Relaxed structures from a DFT study of these cases:
- a 2-atom Cu cluster on bare θ-TaN(0001), ending in Ta
- a single Cu adatom on bare θ-TaN(0001), ending in Ta
- a 3-atom Cu cluster on bare θ-TaN(0001), ending in Ta
- a 4-atom Cu cluster on bare θ-TaN(0001), ending in Ta
- a 5-atom Cu cluster on bare θ-TaN(0001), ending in Ta
- a 6-atom Cu cluster on bare θ-TaN(0001), ending in Ta

They can include metastable forms and reference structures, such as a clean host or a free molecule. Learned potentials proposed many of the starting structures, and made any amorphous part.

A slab (Cu3N36Ta48), relaxed in RPBE with the first 36 atoms held:
87
Lattice="10.1499 0 0 -5.0749 8.79 0 0 0 27.1" pbc="T T F"
Ta 0 0 2
Ta 5.075 0 2
Ta 2.537 1.465 2
Ta 7.612 1.465 2
Ta 0 2.93 2
Ta 5.075 2.93 2
Ta -2.538 4.395 2
Ta 2.537 4.395 2
Ta 0 5.86 2
Ta 5.075 5.86 2
Ta -2.538 7.325 2
Ta 2.537 7.325 2
N 3.383 0 3.44
N 8.458 0 3.44
N 0.846 1.465 3.44
N 5.921 1.465 3.44
N -1.692 2.93 3.44
N 3.383 2.93 3.44
N 0.846 4.395 3.44
N 5.921 4.395 3.44
N -1.692 5.86 3.44
N 3.383 5.86 3.44
N -4.229 7.325 3.44
N 0.846 7.325 3.44
Ta 0 0 4.88
Ta 5.075 0 4.88
Ta 2.537 1.465 4.88
Ta 7.612 1.465 4.88
Ta 0 2.93 4.88
Ta 5.075 2.93 4.88
Ta -2.538 4.395 4.88
Ta 2.537 4.395 4.88
Ta 0 5.86 4.88
Ta 5.075 5.86 4.88
Ta -2.538 7.325 4.88
Ta 2.537 7.325 4.88
N 3.384 0 6.344
N 8.459 0 6.346
N 0.845 1.464 6.346
N 5.922 1.465 6.344
N -1.692 2.931 6.344
N 3.383 2.929 6.344
N 0.845 4.394 6.344
N 5.92 4.396 6.344
N -1.692 5.861 6.344
N 3.383 5.86 6.344
N -4.23 7.326 6.346
N 0.847 7.325 6.344
Ta 0 0 7.815
Ta 5.077 0 7.81
Ta 2.537 1.464 7.814
Ta 7.613 1.466 7.814
Ta -0.001 2.929 7.814
Ta 5.075 2.93 7.809
Ta -2.539 4.397 7.81
Ta 2.536 4.393 7.81
Ta 0 5.86 7.808
Ta 5.073 5.861 7.814
Ta -2.538 7.326 7.814
Ta 2.539 7.324 7.814
N 3.398 0 9.25
N 5.921 1.468 9.244
N -1.7 2.943 9.249
N 3.386 2.928 9.244
N 0.842 4.396 9.244
N 5.917 4.394 9.244
N 3.375 5.847 9.25
N -1.689 5.862 9.244
N 0.846 7.322 9.244
N 8.447 0 9.255
N 0.851 1.475 9.255
N -4.224 7.315 9.255
Ta 0 0 10.737
Ta 5.096 0 10.733
Ta 2.566 1.47 10.739
Ta 7.594 1.488 10.739
Ta 5.075 2.93 10.729
Ta -0.011 2.958 10.739
Ta -2.548 4.414 10.733
Ta 2.527 4.376 10.733
Ta 5.064 5.833 10.739
Ta 0 5.86 10.729
Ta -2.509 7.32 10.739
Ta 2.519 7.302 10.739
Cu 8.594 0 12.78
Cu 0.777 1.347 12.78
Cu -4.298 7.443 12.78

A slab (Cu4N36Ta48), relaxed in PBEsol with the first 36 atoms held:
88
Lattice="10.1499 0 0 -5.0749 8.79 0 0 0 27.1" pbc="T T F"
Ta 0 0 2
Ta 5.075 0 2
Ta 2.537 1.465 2
Ta 7.612 1.465 2
Ta 0 2.93 2
Ta 5.075 2.93 2
Ta -2.538 4.395 2
Ta 2.537 4.395 2
Ta 0 5.86 2
Ta 5.075 5.86 2
Ta -2.538 7.325 2
Ta 2.537 7.325 2
N 3.383 0 3.44
N 8.458 0 3.44
N 0.846 1.465 3.44
N 5.921 1.465 3.44
N -1.692 2.93 3.44
N 3.383 2.93 3.44
N 0.846 4.395 3.44
N 5.921 4.395 3.44
N -1.692 5.86 3.44
N 3.383 5.86 3.44
N -4.229 7.325 3.44
N 0.846 7.325 3.44
Ta 0 0 4.88
Ta 5.075 0 4.88
Ta 2.537 1.465 4.88
Ta 7.612 1.465 4.88
Ta 0 2.93 4.88
Ta 5.075 2.93 4.88
Ta -2.538 4.395 4.88
Ta 2.537 4.395 4.88
Ta 0 5.86 4.88
Ta 5.075 5.86 4.88
Ta -2.538 7.325 4.88
Ta 2.537 7.325 4.88
N 3.384 0 6.317
N 8.458 0.001 6.316
N 0.846 1.464 6.316
N 5.92 1.466 6.316
N -1.693 2.931 6.316
N 3.382 2.93 6.316
N 0.845 4.395 6.316
N 5.92 4.396 6.316
N -1.691 5.86 6.317
N 3.383 5.86 6.316
N -4.227 7.325 6.317
N 0.846 7.325 6.317
Ta 5.075 0.001 7.759
Ta 2.538 1.465 7.755
Ta 7.61 1.467 7.757
Ta -0.002 2.929 7.754
Ta 5.073 2.931 7.754
Ta -2.537 4.396 7.755
Ta 2.535 4.393 7.757
Ta 0.001 5.859 7.759
Ta 5.076 5.862 7.756
Ta -2.535 7.325 7.76
Ta 2.538 7.325 7.754
Ta -5.074 8.789 7.757
N 3.389 0.008 9.166
N 8.459 0.017 9.163
N 0.85 1.471 9.155
N 5.913 1.479 9.168
N 3.378 2.926 9.164
N 8.453 2.934 9.164
N 0.838 4.381 9.168
N 5.925 4.389 9.155
N 3.384 5.843 9.162
N -1.686 5.852 9.166
N -4.21 7.325 9.178
N 0.837 7.325 9.165
Ta 0.017 0.038 10.616
Ta 5.062 0.015 10.633
Ta 2.536 1.464 10.623
Ta 7.601 1.494 10.628
Ta -0.014 2.915 10.621
Ta 5.061 2.945 10.62
Ta -2.539 4.397 10.623
Ta 2.527 4.366 10.627
Ta -0.013 5.845 10.633
Ta 5.092 5.822 10.616
Ta -2.497 7.325 10.634
Ta 2.53 7.325 10.608
Cu 3.398 6.049 12.59
Cu 1.043 7.324 12.58
Cu 5.722 7.326 12.57
Cu 3.399 8.6 12.59

A slab (Cu4N36Ta48), relaxed in PBEsol with the first 36 atoms held:
88
Lattice="10.1499 0 0 -5.0749 8.79 0 0 0 27.1" pbc="T T F"
Ta 0 0 2
Ta 5.075 0 2
Ta 2.537 1.465 2
Ta 7.612 1.465 2
Ta 0 2.93 2
Ta 5.075 2.93 2
Ta -2.538 4.395 2
Ta 2.537 4.395 2
Ta 0 5.86 2
Ta 5.075 5.86 2
Ta -2.538 7.325 2
Ta 2.537 7.325 2
N 3.383 0 3.44
N 8.458 0 3.44
N 0.846 1.465 3.44
N 5.921 1.465 3.44
N -1.692 2.93 3.44
N 3.383 2.93 3.44
N 0.846 4.395 3.44
N 5.921 4.395 3.44
N -1.692 5.86 3.44
N 3.383 5.86 3.44
N -4.229 7.325 3.44
N 0.846 7.325 3.44
Ta 0 0 4.88
Ta 5.075 0 4.88
Ta 2.537 1.465 4.88
Ta 7.612 1.465 4.88
Ta 0 2.93 4.88
Ta 5.075 2.93 4.88
Ta -2.538 4.395 4.88
Ta 2.537 4.395 4.88
Ta 0 5.86 4.88
Ta 5.075 5.86 4.88
Ta -2.538 7.325 4.88
Ta 2.537 7.325 4.88
N 3.384 0 6.317
N 8.458 0.001 6.317
N 0.845 1.464 6.317
N 5.92 1.465 6.316
N 3.382 2.93 6.317
N 8.457 2.929 6.317
N 0.845 4.394 6.317
N 5.92 4.396 6.317
N -1.691 5.86 6.317
N 3.383 5.859 6.317
N -4.229 7.325 6.317
N 0.845 7.325 6.317
Ta 0.001 0 7.758
Ta 5.074 0.001 7.758
Ta 2.537 1.465 7.756
Ta 7.612 1.466 7.758
Ta -0.001 2.928 7.756
Ta 5.074 2.932 7.756
Ta -2.538 4.395 7.756
Ta 2.537 4.394 7.758
Ta -0.001 5.859 7.758
Ta 5.076 5.86 7.758
Ta -2.535 7.325 7.756
Ta 2.537 7.325 7.752
N 3.383 0.003 9.165
N 8.463 0.008 9.165
N 0.849 1.463 9.165
N 5.913 1.476 9.165
N 3.38 2.928 9.165
N 8.455 2.932 9.165
N 0.839 4.383 9.165
N 5.923 4.396 9.165
N -1.692 5.856 9.165
N 3.388 5.851 9.166
N -4.216 7.324 9.165
N 0.836 7.325 9.166
Ta 5.066 0.02 10.626
Ta 2.536 1.466 10.618
Ta 7.599 1.481 10.626
Ta -0.004 2.924 10.618
Ta 5.071 2.936 10.618
Ta -2.537 4.395 10.618
Ta 2.524 4.378 10.626
Ta -0.008 5.84 10.626
Ta 5.096 5.863 10.626
Ta -2.53 7.324 10.618
Ta 2.537 7.325 10.601
Ta -5.055 8.786 10.626
Cu 3.302 6.005 12.615
Cu 1.011 7.328 12.615
Cu 3.3 8.646 12.614
Cu 2.537 7.325 14.436

A slab (Cu4N36Ta48), relaxed in PBEsol with the first 36 atoms held:
88
Lattice="10.1499 0 0 -5.0749 8.79 0 0 0 27.1" pbc="T T F"
Ta 0 0 2
Ta 5.075 0 2
Ta 2.537 1.465 2
Ta 7.612 1.465 2
Ta 0 2.93 2
Ta 5.075 2.93 2
Ta -2.538 4.395 2
Ta 2.537 4.395 2
Ta 0 5.86 2
Ta 5.075 5.86 2
Ta -2.538 7.325 2
Ta 2.537 7.325 2
N 3.383 0 3.44
N 8.458 0 3.44
N 0.846 1.465 3.44
N 5.921 1.465 3.44
N -1.692 2.93 3.44
N 3.383 2.93 3.44
N 0.846 4.395 3.44
N 5.921 4.395 3.44
N -1.692 5.86 3.44
N 3.383 5.86 3.44
N -4.229 7.325 3.44
N 0.846 7.325 3.44
Ta 0 0 4.88
Ta 5.075 0 4.88
Ta 2.537 1.465 4.88
Ta 7.612 1.465 4.88
Ta 0 2.93 4.88
Ta 5.075 2.93 4.88
Ta -2.538 4.395 4.88
Ta 2.537 4.395 4.88
Ta 0 5.86 4.88
Ta 5.075 5.86 4.88
Ta -2.538 7.325 4.88
Ta 2.537 7.325 4.88
N 3.384 0.001 6.316
N 8.458 0 6.317
N 0.846 1.466 6.318
N 5.921 1.464 6.318
N -1.691 2.929 6.316
N 3.383 2.93 6.318
N 0.846 4.395 6.317
N 5.92 4.394 6.316
N -1.691 5.86 6.316
N 3.382 5.86 6.316
N -4.23 7.326 6.316
N 0.846 7.325 6.318
Ta -0.002 0.003 7.758
Ta 5.075 0 7.758
Ta 2.537 1.466 7.758
Ta 7.612 1.464 7.757
Ta 0.001 2.93 7.758
Ta 5.073 2.927 7.758
Ta -2.538 4.395 7.753
Ta 2.536 4.395 7.757
Ta 0.003 5.86 7.758
Ta 5.075 5.86 7.753
Ta -2.538 7.325 7.753
Ta 2.537 7.326 7.757
N 3.388 0.008 9.156
N 8.45 0.004 9.169
N 0.846 1.474 9.169
N 5.921 1.456 9.169
N -1.687 2.922 9.156
N 3.375 2.926 9.169
N 0.853 4.39 9.169
N 5.914 4.383 9.169
N -1.678 5.86 9.169
N 3.374 5.86 9.156
N -4.236 7.337 9.169
N 0.853 7.33 9.169
Ta -0.004 0.008 10.625
Ta 5.076 0.001 10.628
Ta 2.537 1.466 10.628
Ta 7.612 1.464 10.627
Ta 0.001 2.93 10.628
Ta 5.071 2.923 10.625
Ta -2.519 4.363 10.6
Ta 2.537 4.395 10.627
Ta 0.009 5.86 10.625
Ta 5.038 5.86 10.6
Ta 2.537 7.326 10.628
Ta -2.519 7.357 10.6
Cu 6.009 4.55 12.604
Cu -1.87 5.861 12.604
Cu -4.14 7.171 12.604
Cu -3.383 5.861 14.446

A slab (Cu4N36Ta48, net moment 3.6 μB), relaxed in r2SCAN+rVV10 with the first 36 atoms held:
88
Lattice="10.1499 0 0 -5.0749 8.79 0 0 0 27.1" pbc="T T F"
Ta 0 0 2
Ta 5.075 0 2
Ta 2.537 1.465 2
Ta 7.612 1.465 2
Ta 0 2.93 2
Ta 5.075 2.93 2
Ta -2.538 4.395 2
Ta 2.537 4.395 2
Ta 0 5.86 2
Ta 5.075 5.86 2
Ta -2.538 7.325 2
Ta 2.537 7.325 2
N 3.383 0 3.44
N 8.458 0 3.44
N 0.846 1.465 3.44
N 5.921 1.465 3.44
N -1.692 2.93 3.44
N 3.383 2.93 3.44
N 0.846 4.395 3.44
N 5.921 4.395 3.44
N -1.692 5.86 3.44
N 3.383 5.86 3.44
N -4.229 7.325 3.44
N 0.846 7.325 3.44
Ta 0 0 4.88
Ta 5.075 0 4.88
Ta 2.537 1.465 4.88
Ta 7.612 1.465 4.88
Ta 0 2.93 4.88
Ta 5.075 2.93 4.88
Ta -2.538 4.395 4.88
Ta 2.537 4.395 4.88
Ta 0 5.86 4.88
Ta 5.075 5.86 4.88
Ta -2.538 7.325 4.88
Ta 2.537 7.325 4.88
N 3.384 0 6.322
N 8.458 0 6.321
N 0.846 1.464 6.321
N 5.92 1.466 6.321
N -1.693 2.931 6.321
N 3.382 2.929 6.321
N 0.844 4.394 6.321
N 5.921 4.396 6.321
N -1.691 5.86 6.322
N 3.383 5.86 6.321
N -4.227 7.325 6.322
N 0.846 7.325 6.322
Ta 5.076 0.001 7.771
Ta 2.538 1.464 7.767
Ta 7.61 1.467 7.768
Ta -0.002 2.929 7.766
Ta 5.073 2.931 7.766
Ta -2.538 4.396 7.767
Ta 2.535 4.394 7.768
Ta 0.001 5.859 7.771
Ta 5.075 5.862 7.768
Ta -2.535 7.325 7.772
Ta 2.538 7.325 7.766
Ta -5.074 8.788 7.768
N 3.39 0.007 9.182
N 8.458 0.016 9.179
N 0.849 1.469 9.173
N 5.913 1.479 9.184
N 3.377 2.926 9.181
N 8.452 2.934 9.181
N 0.838 4.38 9.184
N 5.924 4.391 9.173
N 3.383 5.844 9.179
N -1.685 5.852 9.182
N -4.21 7.325 9.194
N 0.838 7.325 9.183
Ta 0.015 0.036 10.642
Ta 5.09 5.824 10.642
Ta 2.53 7.325 10.635
Ta 5.062 0.017 10.66
Ta 2.535 1.461 10.653
Ta 7.601 1.494 10.653
Ta -0.015 2.912 10.65
Ta 5.06 2.948 10.651
Ta -2.54 4.399 10.653
Ta 2.527 4.366 10.653
Ta -0.013 5.843 10.66
Ta -2.494 7.325 10.662
Cu 3.396 6.049 12.628
Cu 1.04 7.325 12.618
Cu 5.723 7.325 12.607
Cu 3.397 8.601 12.628

A slab (Cu4N36Ta48), relaxed in RPBE with the first 36 atoms held:
88
Lattice="10.1499 0 0 -5.0749 8.79 0 0 0 27.1" pbc="T T F"
Ta 0 0 2
Ta 5.075 0 2
Ta 2.537 1.465 2
Ta 7.612 1.465 2
Ta 0 2.93 2
Ta 5.075 2.93 2
Ta -2.538 4.395 2
Ta 2.537 4.395 2
Ta 0 5.86 2
Ta 5.075 5.86 2
Ta -2.538 7.325 2
Ta 2.537 7.325 2
N 3.383 0 3.44
N 8.458 0 3.44
N 0.846 1.465 3.44
N 5.921 1.465 3.44
N -1.692 2.93 3.44
N 3.383 2.93 3.44
N 0.846 4.395 3.44
N 5.921 4.395 3.44
N -1.692 5.86 3.44
N 3.383 5.86 3.44
N -4.229 7.325 3.44
N 0.846 7.325 3.44
Ta 0 0 4.88
Ta 5.075 0 4.88
Ta 2.537 1.465 4.88
Ta 7.612 1.465 4.88
Ta 0 2.93 4.88
Ta 5.075 2.93 4.88
Ta -2.538 4.395 4.88
Ta 2.537 4.395 4.88
Ta 0 5.86 4.88
Ta 5.075 5.86 4.88
Ta -2.538 7.325 4.88
Ta 2.537 7.325 4.88
N 3.384 0 6.345
N 8.458 -0.001 6.345
N 0.845 1.464 6.344
N 5.92 1.466 6.344
N -1.693 2.93 6.344
N 3.382 2.93 6.344
N 0.845 4.395 6.344
N 5.92 4.396 6.344
N -1.691 5.86 6.345
N 3.383 5.861 6.345
N -4.228 7.325 6.345
N 0.846 7.325 6.346
Ta 5.076 0.001 7.814
Ta 2.537 1.464 7.809
Ta 7.61 1.466 7.811
Ta -0.001 2.929 7.809
Ta 5.074 2.931 7.809
Ta -2.538 4.396 7.809
Ta 2.535 4.394 7.811
Ta 0.001 5.859 7.814
Ta 5.075 5.862 7.814
Ta -2.535 7.325 7.814
Ta 2.538 7.325 7.814
Ta 5.075 8.788 7.814
N 3.389 0.008 9.247
N 0.848 1.468 9.242
N 5.914 1.478 9.249
N 3.378 2.927 9.246
N 8.453 2.933 9.246
N 0.839 4.382 9.249
N 5.923 4.392 9.242
N -1.685 5.852 9.247
N 8.458 0.013 9.251
N 3.383 5.847 9.251
N -4.213 7.325 9.261
N 0.841 7.325 9.252
Ta 0.015 0.031 10.736
Ta 5.062 0.017 10.743
Ta 2.536 1.463 10.735
Ta 7.601 1.495 10.735
Ta -0.013 2.914 10.732
Ta 5.062 2.946 10.732
Ta -2.539 4.397 10.735
Ta 2.526 4.365 10.735
Ta -0.013 5.843 10.743
Ta 5.09 5.829 10.736
Ta -2.494 7.325 10.741
Ta 2.529 7.325 10.744
Cu 3.395 6.006 12.796
Cu 0.993 7.325 12.784
Cu 5.785 7.326 12.77
Cu 3.395 8.644 12.796

A slab (Cu4N36Ta48, net moment 6.2 μB), relaxed in r2SCAN+rVV10 with the first 36 atoms held:
88
Lattice="10.1499 0 0 -5.0749 8.79 0 0 0 27.1" pbc="T T F"
Ta 0 0 2
Ta 5.075 0 2
Ta 2.537 1.465 2
Ta 7.612 1.465 2
Ta 0 2.93 2
Ta 5.075 2.93 2
Ta -2.538 4.395 2
Ta 2.537 4.395 2
Ta 0 5.86 2
Ta 5.075 5.86 2
Ta -2.538 7.325 2
Ta 2.537 7.325 2
N 3.383 0 3.44
N 8.458 0 3.44
N 0.846 1.465 3.44
N 5.921 1.465 3.44
N -1.692 2.93 3.44
N 3.383 2.93 3.44
N 0.846 4.395 3.44
N 5.921 4.395 3.44
N -1.692 5.86 3.44
N 3.383 5.86 3.44
N -4.229 7.325 3.44
N 0.846 7.325 3.44
Ta 0 0 4.88
Ta 5.075 0 4.88
Ta 2.537 1.465 4.88
Ta 7.612 1.465 4.88
Ta 0 2.93 4.88
Ta 5.075 2.93 4.88
Ta -2.538 4.395 4.88
Ta 2.537 4.395 4.88
Ta 0 5.86 4.88
Ta 5.075 5.86 4.88
Ta -2.538 7.325 4.88
Ta 2.537 7.325 4.88
N 3.383 0 6.323
N 8.459 0.001 6.322
N 0.846 1.464 6.323
N 5.92 1.465 6.322
N -1.692 2.93 6.323
N 3.382 2.93 6.323
N 0.845 4.395 6.322
N 5.921 4.395 6.323
N -1.692 5.86 6.323
N 3.384 5.859 6.323
N -4.229 7.325 6.322
N 0.844 7.325 6.323
Ta 0.001 0 7.769
Ta 5.074 0 7.769
Ta 2.537 1.465 7.768
Ta 7.612 1.466 7.769
Ta -0.001 2.928 7.768
Ta 5.074 2.932 7.768
Ta -2.538 4.395 7.768
Ta 2.537 4.394 7.769
Ta -0.001 5.86 7.769
Ta 5.075 5.86 7.769
Ta -2.536 7.325 7.768
Ta 2.537 7.325 7.764
N 3.383 0.003 9.181
N 8.462 0.007 9.181
N 0.849 1.464 9.181
N 5.914 1.476 9.181
N 3.381 2.928 9.181
N 8.456 2.932 9.181
N 0.839 4.384 9.181
N 5.923 4.396 9.181
N -1.692 5.857 9.181
N 3.387 5.853 9.181
N -4.217 7.325 9.181
N 0.837 7.325 9.181
Ta 2.537 1.465 10.649
Ta -0.003 2.925 10.648
Ta 5.071 2.935 10.648
Ta -2.537 4.395 10.649
Ta -2.531 7.325 10.648
Ta 2.537 7.325 10.63
Ta 5.067 0.019 10.653
Ta 7.599 1.48 10.653
Ta 2.524 4.379 10.653
Ta -0.007 5.841 10.653
Ta 5.095 5.863 10.653
Ta -5.055 8.786 10.653
Cu 3.302 6.003 12.646
Cu 1.01 7.327 12.646
Cu 3.301 8.647 12.646
Cu 2.537 7.325 14.469

A slab (Cu4N36Ta48), relaxed in RPBE with the first 36 atoms held:
88
Lattice="10.1499 0 0 -5.0749 8.79 0 0 0 27.1" pbc="T T F"
Ta 0 0 2
Ta 5.075 0 2
Ta 2.537 1.465 2
Ta 7.612 1.465 2
Ta 0 2.93 2
Ta 5.075 2.93 2
Ta -2.538 4.395 2
Ta 2.537 4.395 2
Ta 0 5.86 2
Ta 5.075 5.86 2
Ta -2.538 7.325 2
Ta 2.537 7.325 2
N 3.383 0 3.44
N 8.458 0 3.44
N 0.846 1.465 3.44
N 5.921 1.465 3.44
N -1.692 2.93 3.44
N 3.383 2.93 3.44
N 0.846 4.395 3.44
N 5.921 4.395 3.44
N -1.692 5.86 3.44
N 3.383 5.86 3.44
N -4.229 7.325 3.44
N 0.846 7.325 3.44
Ta 0 0 4.88
Ta 5.075 0 4.88
Ta 2.537 1.465 4.88
Ta 7.612 1.465 4.88
Ta 0 2.93 4.88
Ta 5.075 2.93 4.88
Ta -2.538 4.395 4.88
Ta 2.537 4.395 4.88
Ta 0 5.86 4.88
Ta 5.075 5.86 4.88
Ta -2.538 7.325 4.88
Ta 2.537 7.325 4.88
N 3.384 0 6.345
N 8.458 0.001 6.346
N 0.845 1.464 6.345
N 5.92 1.465 6.345
N 3.382 2.931 6.345
N 8.457 2.929 6.345
N 0.846 4.395 6.345
N 5.92 4.396 6.345
N -1.691 5.86 6.345
N 3.383 5.859 6.346
N -4.229 7.325 6.345
N 0.845 7.325 6.346
Ta 0 0 7.813
Ta 5.075 0 7.813
Ta 2.537 1.465 7.81
Ta 7.612 1.465 7.813
Ta -0.001 2.928 7.81
Ta 5.074 2.932 7.81
Ta -2.538 4.395 7.81
Ta 2.537 4.395 7.814
Ta 0 5.86 7.813
Ta 5.075 5.86 7.813
Ta -2.536 7.325 7.81
Ta 2.537 7.325 7.812
N 3.382 0.003 9.247
N 0.849 1.464 9.247
N 5.915 1.475 9.249
N 3.381 2.928 9.247
N 8.456 2.932 9.247
N 0.84 4.385 9.249
N 5.923 4.396 9.247
N -1.692 5.857 9.247
N -4.218 7.325 9.249
N 8.461 0.006 9.253
N 3.387 5.854 9.253
N 0.839 7.325 9.253
Ta 5.068 0.02 10.737
Ta 2.537 1.465 10.73
Ta 7.598 1.481 10.738
Ta -0.005 2.922 10.73
Ta 5.07 2.938 10.73
Ta -2.538 4.395 10.73
Ta 2.523 4.379 10.737
Ta -0.007 5.84 10.738
Ta 5.096 5.864 10.737
Ta -2.529 7.325 10.73
Ta 2.537 7.325 10.734
Ta -5.054 8.786 10.738
Cu 3.317 5.976 12.82
Cu 0.979 7.326 12.82
Cu 3.316 8.674 12.82
Cu 2.537 7.325 14.73

A slab (Cu5N36Ta48), relaxed in PBEsol with the first 36 atoms held:
89
Lattice="10.1499 0 0 -5.0749 8.79 0 0 0 27.1" pbc="T T F"
Ta 0 0 2
Ta 5.075 0 2
Ta 2.537 1.465 2
Ta 7.612 1.465 2
Ta 0 2.93 2
Ta 5.075 2.93 2
Ta -2.538 4.395 2
Ta 2.537 4.395 2
Ta 0 5.86 2
Ta 5.075 5.86 2
Ta -2.538 7.325 2
Ta 2.537 7.325 2
N 3.383 0 3.44
N 8.458 0 3.44
N 0.846 1.465 3.44
N 5.921 1.465 3.44
N -1.692 2.93 3.44
N 3.383 2.93 3.44
N 0.846 4.395 3.44
N 5.921 4.395 3.44
N -1.692 5.86 3.44
N 3.383 5.86 3.44
N -4.229 7.325 3.44
N 0.846 7.325 3.44
Ta 0 0 4.88
Ta 5.075 0 4.88
Ta 2.537 1.465 4.88
Ta 7.612 1.465 4.88
Ta 0 2.93 4.88
Ta 5.075 2.93 4.88
Ta -2.538 4.395 4.88
Ta 2.537 4.395 4.88
Ta 0 5.86 4.88
Ta 5.075 5.86 4.88
Ta -2.538 7.325 4.88
Ta 2.537 7.325 4.88
N 3.383 0.001 6.316
N 8.457 0 6.314
N 0.847 1.465 6.318
N 5.92 1.466 6.317
N 3.382 2.93 6.318
N 8.457 2.929 6.315
N 0.845 4.393 6.317
N 5.92 4.395 6.317
N -1.692 5.86 6.315
N 3.382 5.858 6.317
N -4.229 7.324 6.315
N 0.845 7.324 6.315
Ta 2.535 7.323 7.749
Ta 0.002 -0.001 7.752
Ta 5.076 0.002 7.755
Ta 2.537 1.465 7.759
Ta 7.611 1.465 7.754
Ta -0.001 2.927 7.755
Ta 5.074 2.932 7.759
Ta -2.538 4.396 7.75
Ta 2.535 4.393 7.76
Ta -0.001 5.858 7.755
Ta 5.075 5.859 7.755
Ta -2.536 7.325 7.752
N 8.461 0.001 9.15
N 0.853 1.461 9.176
N 5.92 1.48 9.176
N -1.697 2.938 9.155
N 3.378 2.932 9.17
N 0.837 4.39 9.166
N 5.925 4.402 9.165
N 3.384 5.847 9.165
N -1.696 5.859 9.163
N -4.215 7.315 9.159
N 0.833 7.317 9.162
N -1.694 8.785 9.159
Ta 2.563 1.466 10.638
Ta 7.638 1.495 10.626
Ta -0.014 2.946 10.622
Ta 5.061 2.956 10.632
Ta -2.537 4.4 10.614
Ta 2.527 4.371 10.643
Ta -0.023 5.843 10.628
Ta 5.092 5.85 10.627
Ta -2.526 7.32 10.621
Ta 2.54 7.321 10.605
Ta -0.035 8.789 10.615
Ta 5.085 8.756 10.613
Cu 0.699 1.383 12.54
Cu 6.018 1.299 12.561
Cu 3.292 6.037 12.573
Cu 1.038 7.448 12.592
Cu 3.324 8.73 12.606

A slab (Cu5N36Ta48), relaxed in PBEsol with the first 36 atoms held:
89
Lattice="10.1499 0 0 -5.0749 8.79 0 0 0 27.1" pbc="T T F"
Ta 0 0 2
Ta 5.075 0 2
Ta 2.537 1.465 2
Ta 7.612 1.465 2
Ta 0 2.93 2
Ta 5.075 2.93 2
Ta -2.538 4.395 2
Ta 2.537 4.395 2
Ta 0 5.86 2
Ta 5.075 5.86 2
Ta -2.538 7.325 2
Ta 2.537 7.325 2
N 3.383 0 3.44
N 8.458 0 3.44
N 0.846 1.465 3.44
N 5.921 1.465 3.44
N -1.692 2.93 3.44
N 3.383 2.93 3.44
N 0.846 4.395 3.44
N 5.921 4.395 3.44
N -1.692 5.86 3.44
N 3.383 5.86 3.44
N -4.229 7.325 3.44
N 0.846 7.325 3.44
Ta 0 0 4.88
Ta 5.075 0 4.88
Ta 2.537 1.465 4.88
Ta 7.612 1.465 4.88
Ta 0 2.93 4.88
Ta 5.075 2.93 4.88
Ta -2.538 4.395 4.88
Ta 2.537 4.395 4.88
Ta 0 5.86 4.88
Ta 5.075 5.86 4.88
Ta -2.538 7.325 4.88
Ta 2.537 7.325 4.88
N 8.457 0 6.316
N 0.846 1.464 6.317
N 5.922 1.463 6.316
N -1.692 2.929 6.317
N 3.382 2.929 6.314
N 0.846 4.395 6.317
N 5.922 4.396 6.316
N -1.693 5.859 6.316
N 3.382 5.86 6.315
N 0.845 7.325 6.316
N 5.919 7.324 6.316
N -1.693 8.789 6.315
Ta 5.078 2.93 7.748
Ta 5.074 -0.001 7.755
Ta 2.536 1.464 7.754
Ta 7.613 1.465 7.759
Ta 0.003 2.93 7.755
Ta -2.537 4.395 7.759
Ta 2.536 4.395 7.754
Ta -0.002 5.861 7.755
Ta 5.074 5.86 7.755
Ta -2.54 7.322 7.753
Ta 2.535 7.326 7.753
Ta 5.073 8.788 7.755
N 3.386 2.929 9.149
N 0.848 1.45 9.17
N 5.931 1.451 9.169
N -1.69 2.928 9.163
N 0.847 4.407 9.17
N 5.932 4.407 9.166
N -1.7 5.862 9.166
N 3.377 5.872 9.157
N 0.842 7.327 9.164
N 5.918 7.32 9.165
N -1.698 8.776 9.156
N 3.376 8.786 9.166
Ta 2.562 1.433 10.623
Ta 7.638 1.454 10.643
Ta -0.026 2.928 10.614
Ta 5.073 2.931 10.595
Ta -2.514 4.402 10.642
Ta 2.561 4.427 10.625
Ta -0.018 5.874 10.621
Ta 5.062 5.886 10.626
Ta -2.545 7.317 10.621
Ta 2.528 7.334 10.623
Ta -0.012 8.76 10.626
Ta 5.058 8.773 10.621
Cu 0.961 1.621 12.563
Cu 5.784 1.621 12.567
Cu 3.417 2.927 12.611
Cu 0.955 4.238 12.561
Cu 5.783 4.236 12.568
